Relaxed structures: PdAgSn2

The outermost plane of Sn on both faces of a (11-20) film of PdAgSn2 was replaced by Ga, Sb or Bi. The film has 20 atoms in its cell. They relaxed, at the in-plane lattice that an earlier step gave it.

A (11-20) film of PdAgSn2, about 10 Å thick, relaxed in PBEsol:
20
Lattice="5.5887 0 0 0 7.2146 0 0 0 21.3303" pbc="T T F"
Sn 4.408 1.232 6.504
Sn 1.181 5.983 6.504
Pd 0 3.607 6.578
Ag 2.794 3.607 6.564
Ag 2.794 0 8.441
Sn 1.261 2.392 8.575
Sn 4.328 4.823 8.575
Pd 0 0 8.658
Sn 4.228 1.187 10.665
Pd 0 3.607 10.665
Ag 2.794 3.607 10.665
Sn 1.361 6.027 10.665
Pd 0 0 12.672
Sn 1.261 2.392 12.756
Sn 4.328 4.823 12.756
Ag 2.794 0 12.889
Sn 4.408 1.232 14.826
Pd 0 3.607 14.752
Ag 2.794 3.607 14.766
Sn 1.181 5.983 14.826

A (11-20) film of PdAgSn2, about 10 Å thick, with Ga for the outermost Sn, relaxed in PBEsol:
20
Lattice="5.5887 0 0 0 7.2146 0 0 0 21.3218" pbc="T T F"
Ag 2.794 3.607 6.497
Pd 0 3.607 6.676
Ga 4.283 1.539 6.995
Ga 1.306 5.675 6.995
Pd 0 0 8.46
Ag 2.794 0 8.538
Sn 1.324 2.374 8.615
Sn 4.265 4.841 8.615
Sn 4.36 1.16 10.661
Pd 0 3.607 10.661
Ag 2.794 3.607 10.661
Sn 1.229 6.055 10.661
Sn 1.324 2.374 12.707
Sn 4.265 4.841 12.707
Ag 2.794 0 12.784
Pd 0 0 12.862
Ga 4.283 1.539 14.327
Ga 1.306 5.675 14.327
Pd 0 3.607 14.646
Ag 2.794 3.607 14.825

A (11-20) film of PdAgSn2, about 10 Å thick, with Sb for the outermost Sn, relaxed in PBEsol:
20
Lattice="5.5887 0 0 0 7.2146 0 0 0 21.3218" pbc="T T F"
Sb 4.375 1.28 6.446
Sb 1.214 5.935 6.446
Pd 0 3.607 6.705
Ag 2.794 3.607 6.668
Ag 2.794 0 8.425
Pd 0 0 8.524
Sn 1.256 2.35 8.618
Sn 4.332 4.864 8.618
Sn 4.302 1.144 10.661
Pd 0 3.607 10.661
Ag 2.794 3.607 10.661
Sn 1.287 6.071 10.661
Sn 1.256 2.35 12.704
Sn 4.332 4.864 12.704
Pd 0 0 12.797
Ag 2.794 0 12.896
Pd 0 3.607 14.616
Ag 2.794 3.607 14.653
Sb 4.375 1.28 14.876
Sb 1.214 5.935 14.876

A (11-20) film of PdAgSn2, about 10 Å thick, with Bi for the outermost Sn, relaxed in PBEsol:
20
Lattice="5.5887 0 0 0 7.2146 0 0 0 21.3218" pbc="T T F"
Bi 4.338 1.176 6.31
Bi 1.251 6.038 6.31
Pd 0 3.607 6.678
Ag 2.794 3.607 6.653
Pd 0 0 8.55
Ag 2.794 0 8.505
Sn 1.251 2.354 8.606
Sn 4.338 4.86 8.606
Sn 4.318 1.158 10.661
Pd 0 3.607 10.661
Ag 2.794 3.607 10.661
Sn 1.271 6.057 10.661
Sn 1.251 2.354 12.716
Sn 4.338 4.86 12.716
Pd 0 0 12.772
Ag 2.794 0 12.817
Pd 0 3.607 14.643
Ag 2.794 3.607 14.669
Bi 4.338 1.176 15.012
Bi 1.251 6.038 15.012
